Relaxed structures: Im-3m Na(110) on C2/c Cu6Sn5(100)

6 cells of Na(110) on 1 of Cu6Sn5(100), with [1-1-1] along [010]; the film is strained by −0.1% and −4.1% in the plane and +1.8% along its normal. The learned potential PET-MAD placed the film on the substrate, for up to three pairs of terminations. DFT then relaxed up to 6 Å on each side of the interface, with the rest of the substrate held and the rest of the film rigid, and the same atoms of each slab alone.

The interface (Cu36Na24Sn30), relaxed in r2SCAN+rVV10:
90
Lattice="7.2367 0 0 0 9.8239 0 0 0 40.32" pbc="T T F"
Sn 0.934 9.192 7.049
Sn 6.291 4.274 7.052
Cu 0.19 1.898 7.359
Cu 7.044 6.812 7.355
Sn 2.65 2.724 8.008
Sn 4.585 7.64 8.008
Cu 3.293 0.071 8.293
Cu 3.943 4.985 8.291
Sn 5.764 0.724 9.064
Sn 1.47 5.638 9.058
Cu 1.169 0.83 9.422
Cu 0.103 3.275 9.39
Cu 6.066 5.744 9.421
Cu 7.133 8.185 9.391
Cu 3.475 1.439 10.403
Cu 3.76 6.348 10.403
Sn 4.862 3.676 10.466
Sn 2.376 8.586 10.465
Cu 0.068 4.696 11.423
Cu 7.169 9.605 11.425
Sn 1.151 2.243 11.639
Sn 6.087 7.153 11.64
Sn 4.742 0.231 12.402
Sn 2.495 5.144 12.402
Cu 3.591 2.709 12.621
Cu 3.646 7.621 12.621
Sn 6.066 3.627 13.547
Sn 1.171 8.539 13.547
Cu 7.058 1.012 13.616
Cu 0.179 5.924 13.616
Sn 2.182 1.638 14.715
Cu 4.794 1.638 14.715
Cu 3.618 4.094 14.715
Cu 2.443 6.55 14.715
Sn 5.054 6.55 14.715
Cu 3.618 9.006 14.715
Cu 7.058 2.265 15.813
Cu 0.179 7.176 15.813
Sn 1.171 4.561 15.882
Sn 6.066 9.473 15.882
Cu 3.591 0.567 16.808
Cu 3.646 5.479 16.808
Sn 4.742 3.045 17.027
Sn 2.495 7.957 17.027
Sn 6.086 5.971 17.745
Sn 1.158 1.067 17.764
Cu 7.169 3.501 17.998
Cu 0.075 8.446 17.999
Sn 2.395 4.479 18.905
Sn 4.846 9.403 18.893
Cu 3.435 1.823 19.026
Cu 3.805 6.736 19.003
Cu 0.079 0.042 20.042
Cu 1.183 2.433 20.029
Cu 7.162 4.931 19.98
Cu 6.073 7.381 19.967
Sn 5.766 2.486 20.185
Sn 1.501 7.474 20.164
Cu 3.882 8.127 21.129
Cu 3.326 3.205 21.156
Sn 4.73 5.456 21.365
Sn 2.59 0.587 21.581
Cu 7.193 6.333 21.968
Cu 0.11 1.355 22.12
Sn 0.853 3.913 22.311
Sn 6.213 8.764 22.299
Na 5.268 2.815 23.541
Na 2.51 6.365 23.478
Na 4.129 9.416 24.413
Na 6.089 6.154 24.49
Na 2.073 2.534 24.579
Na 0.717 9.403 24.601
Na 6.416 1.313 27.23
Na 4.122 4.43 27.176
Na 0.526 4.459 27.29
Na 1.926 7.59 27.281
Na 2.874 1.087 27.529
Na 5.483 7.785 27.467
Na 1.768 2.814 30.265
Na 5.387 2.814 30.265
Na 2.974 6.089 30.265
Na 6.593 6.089 30.265
Na 0.562 9.364 30.265
Na 4.181 9.364 30.265
Na 2.979 1.181 33.218
Na 6.598 1.181 33.218
Na 0.567 4.456 33.218
Na 4.185 4.456 33.218
Na 1.773 7.73 33.218
Na 5.392 7.73 33.218

The strained slab of Im-3m Na(110) alone (Na24), relaxed in r2SCAN+rVV10:
24
Lattice="7.2367 0 0 0 9.8239 0 0 0 22.4" pbc="T T F"
Na 1.78 2.808 6.78
Na 5.403 2.816 6.76
Na 2.975 6.083 6.766
Na 6.586 6.09 6.774
Na 0.554 9.358 6.773
Na 4.17 9.361 6.775
Na 2.989 1.194 9.72
Na 6.607 1.195 9.715
Na 0.569 4.474 9.714
Na 4.191 4.463 9.709
Na 1.794 7.747 9.715
Na 5.405 7.74 9.716
Na 1.775 2.817 12.688
Na 5.393 2.817 12.688
Na 2.981 6.091 12.688
Na 6.599 6.091 12.688
Na 0.568 9.366 12.688
Na 4.187 9.366 12.688
Na 2.986 1.183 15.64
Na 6.604 1.183 15.64
Na 0.573 4.458 15.64
Na 4.192 4.458 15.64
Na 1.779 7.733 15.64
Na 5.398 7.733 15.64

The interface (Cu36Na24Sn30), relaxed in r2SCAN+rVV10:
90
Lattice="7.2367 0 0 0 9.8239 0 0 0 40.32" pbc="T T F"
Sn 6.235 1.879 7.093
Sn 1.001 6.79 7.089
Cu 0.126 4.213 7.417
Cu 7.111 9.12 7.418
Sn 4.963 4.848 8.188
Sn 2.27 9.757 8.187
Cu 4.841 0.044 8.362
Cu 3.761 2.361 8.365
Cu 2.394 4.956 8.362
Cu 3.477 7.271 8.367
Sn 1.247 2.819 9.359
Sn 5.989 7.73 9.357
Cu 7.097 0.613 9.479
Cu 0.14 5.525 9.479
Cu 3.629 3.85 10.398
Cu 3.606 8.762 10.399
Sn 4.806 1.417 10.66
Sn 2.433 6.328 10.659
Sn 6.087 4.31 11.373
Sn 1.151 9.222 11.373
Cu 0.021 1.913 11.626
Cu 7.216 6.828 11.624
Sn 2.448 2.809 12.537
Sn 4.789 7.721 12.537
Cu 3.44 0.194 12.605
Cu 3.797 5.106 12.605
Cu 1.175 0.82 13.704
Sn 5.801 0.82 13.704
Cu 0 3.276 13.704
Sn 1.436 5.732 13.704
Cu 6.062 5.732 13.704
Cu 0 8.188 13.704
Cu 3.44 1.447 14.802
Cu 3.797 6.359 14.802
Sn 4.789 3.743 14.871
Sn 2.448 8.655 14.871
Cu 0.027 4.661 15.797
Cu 7.21 9.573 15.797
Sn 1.123 2.227 16.016
Sn 6.113 7.139 16.016
Sn 4.742 0.231 16.802
Sn 2.495 5.144 16.802
Cu 3.591 2.709 17.021
Cu 3.646 7.621 17.021
Sn 6.029 3.658 17.921
Sn 1.204 8.587 17.921
Cu 7.015 1.009 17.974
Cu 0.226 5.904 17.96
Sn 5.102 6.517 19.044
Sn 2.114 1.643 19.083
Cu 4.737 1.678 19.096
Cu 3.63 4.071 19.121
Cu 2.484 6.6 19.085
Cu 3.605 9.001 19.125
Cu 0.218 7.256 20.015
Cu 6.995 2.357 20.071
Sn 1.244 4.635 20.285
Sn 6.006 9.552 20.271
Cu 3.468 0.595 21.202
Cu 3.697 5.469 21.188
Sn 2.643 7.9 21.533
Sn 4.643 2.978 21.566
Sn 6.127 6.151 22.07
Cu 0.177 8.456 22.148
Sn 0.948 1.163 22.169
Cu 7.086 3.646 22.189
Na 5.022 9.042 23.571
Na 1.426 5.72 23.683
Na 2.872 2.46 24.141
Na 4.631 5.356 24.474
Na 6.461 2.3 24.61
Na 1.652 9.016 24.56
Na 6.624 7.274 27.004
Na 4.161 0.68 27.19
Na 1.688 4.044 27.172
Na 3.035 7.219 27.324
Na 0.555 0.737 27.494
Na 5.303 3.963 27.53
Na 2.933 2.333 30.232
Na 6.552 2.333 30.232
Na 0.521 5.607 30.232
Na 4.139 5.607 30.232
Na 1.727 8.882 30.232
Na 5.346 8.882 30.232
Na 0.526 0.699 33.185
Na 4.144 0.699 33.185
Na 1.732 3.974 33.185
Na 5.351 3.974 33.185
Na 2.938 7.248 33.185
Na 6.557 7.248 33.185

The interface (Cu36Na24Sn30), relaxed in r2SCAN+rVV10:
90
Lattice="7.2367 0 0 0 9.8239 0 0 0 40.32" pbc="T T F"
Sn 4.704 1.165 7.175
Cu 3.947 3.731 7.245
Sn 2.517 6.07 7.178
Cu 3.28 8.64 7.246
Sn 6.374 4.41 7.888
Sn 0.853 9.327 7.887
Cu 0.128 6.81 8.249
Cu 7.101 1.897 8.251
Sn 2.405 2.675 8.995
Sn 4.831 7.585 8.991
Cu 3.351 0.115 9.322
Cu 3.882 5.029 9.323
Sn 5.718 0.816 10.24
Sn 1.518 5.736 10.241
Cu 1.111 0.79 10.336
Cu 0.048 3.306 10.286
Cu 6.124 5.702 10.337
Cu 7.185 8.218 10.286
Cu 3.395 1.439 11.444
Sn 4.825 3.691 11.449
Cu 3.841 6.352 11.441
Sn 2.413 8.604 11.448
Cu 0.027 4.661 12.388
Cu 7.21 9.573 12.388
Sn 1.123 2.227 12.607
Sn 6.113 7.139 12.607
Sn 4.742 0.231 13.392
Sn 2.495 5.144 13.392
Cu 3.591 2.709 13.611
Cu 3.646 7.621 13.611
Sn 6.066 3.627 14.538
Sn 1.171 8.539 14.538
Cu 7.058 1.012 14.606
Cu 0.179 5.924 14.606
Sn 2.182 1.638 15.705
Cu 4.794 1.638 15.705
Cu 3.618 4.094 15.705
Cu 2.443 6.55 15.705
Sn 5.054 6.55 15.705
Cu 3.618 9.006 15.705
Cu 7.058 2.265 16.803
Cu 0.179 7.176 16.803
Sn 1.171 4.561 16.872
Sn 6.066 9.473 16.872
Cu 3.625 0.57 17.784
Cu 3.595 5.462 17.774
Sn 4.763 3.069 18.012
Sn 2.472 7.992 17.996
Sn 6.074 5.95 18.706
Sn 1.155 1.067 18.764
Cu 7.171 3.497 19.03
Cu 0.074 8.436 18.999
Cu 3.472 1.879 19.924
Cu 3.755 6.767 19.879
Sn 4.907 9.491 19.942
Sn 2.388 4.5 19.973
Cu 6.05 7.358 20.932
Cu 0.056 0.011 21.139
Cu 1.19 2.493 21.073
Cu 7.076 4.949 21.075
Sn 1.393 7.357 21.257
Sn 5.891 2.457 21.428
Cu 3.857 8.108 21.919
Sn 2.502 0.478 22.116
Cu 3.478 3.085 22.06
Sn 4.587 5.541 22.186
Na 1.528 4.686 23.464
Na 6.504 7.654 23.82
Na 4.713 0.774 24.066
Na 0.678 1.505 24.238
Na 2.804 7.684 24.462
Na 5.275 3.968 24.591
Na 0.428 5.816 27.035
Na 2.868 2.592 27.051
Na 5.27 9.099 27.214
Na 4.034 5.881 27.303
Na 1.569 9.171 27.273
Na 6.506 2.516 27.407
Na 0.394 0.901 30.152
Na 4.012 0.901 30.152
Na 1.6 4.176 30.152
Na 5.218 4.176 30.152
Na 2.806 7.45 30.152
Na 6.424 7.45 30.152
Na 2.811 2.542 33.105
Na 6.429 2.542 33.105
Na 0.399 5.817 33.105
Na 4.017 5.817 33.105
Na 1.605 9.091 33.105
Na 5.223 9.091 33.105
